Relaxed crystal structures

Sc3Mg2Tc (Cmmm), relaxed in r2SCAN:
{"group": "Cmmm", "cell": {"a": 4.768, "b": 14.128, "c": 7.563}, "sites": [["Sc", "4k", 0, 0, 0.2858], ["Sc", "8n", 0, 0.3246, 0.2954], ["Mg", "2b", 0.5, 0, 0], ["Mg", "2c", 0.5, 0, 0.5], ["Mg", "4i", 0, 0.1646, 0], ["Tc", "4j", 0, 0.1608, 0.5]]}

Sc3Mg2Tc (P-3m1), relaxed in r2SCAN:
{"group": "P-3m1", "cell": {"a": 4.777, "c": 6.172}, "sites": [["Sc", "1a", 0, 0, 0], ["Sc", "2d", "1/3", "2/3", 0.3623], ["Tc", "1b", 0, 0, 0.5], ["Mg", "2d", "1/3", "2/3", 0.8352]]}

Sc3Mg2Tc (Cmmm), relaxed in revTPSS:
{"group": "Cmmm", "cell": {"a": 4.739, "b": 14.041, "c": 7.527}, "sites": [["Sc", "4k", 0, 0, 0.2852], ["Sc", "8n", 0, 0.3248, 0.2945], ["Mg", "2b", 0.5, 0, 0], ["Mg", "2c", 0.5, 0, 0.5], ["Mg", "4i", 0, 0.165, 0], ["Tc", "4j", 0, 0.1613, 0.5]]}

Sc3Mg2Tc (P-3m1), relaxed in revTPSS:
{"group": "P-3m1", "cell": {"a": 4.76, "c": 6.098}, "sites": [["Sc", "1a", 0, 0, 0], ["Sc", "2d", "1/3", "2/3", 0.3601], ["Tc", "1b", 0, 0, 0.5], ["Mg", "2d", "1/3", "2/3", 0.8345]]}

Sc3Ni2Zn3 (Cmcm), relaxed in r2SCAN:
{"group": "Cmcm", "cell": {"a": 3.484, "b": 9.617, "c": 15.715}, "sites": [["Sc", "8f", 0, 0.4411, 0.1085], ["Sc", "4c", 0, 0.1681, 0.25], ["Ni", "8f", 0, 0.7341, 0.1236], ["Zn", "8f", 0, 0.15, 0.0278], ["Zn", "4c", 0, 0.8855, 0.25]]}
